Relaxed crystal structures

Mg3Co8Ni12B6 (Fm-3m), relaxed in r2SCAN:
{"group": "Fm-3m", "cell": {"a": 10.497}, "sites": [["Mg", "4a", 0, 0, 0], ["Mg", "8c", 0.25, 0.25, 0.25], ["Co", "32f", 0.3869, 0.3869, 0.3869], ["Ni", "48h", 0, 0.1712, 0.1712], ["B", "24e", 0.2673, 0, 0]]}
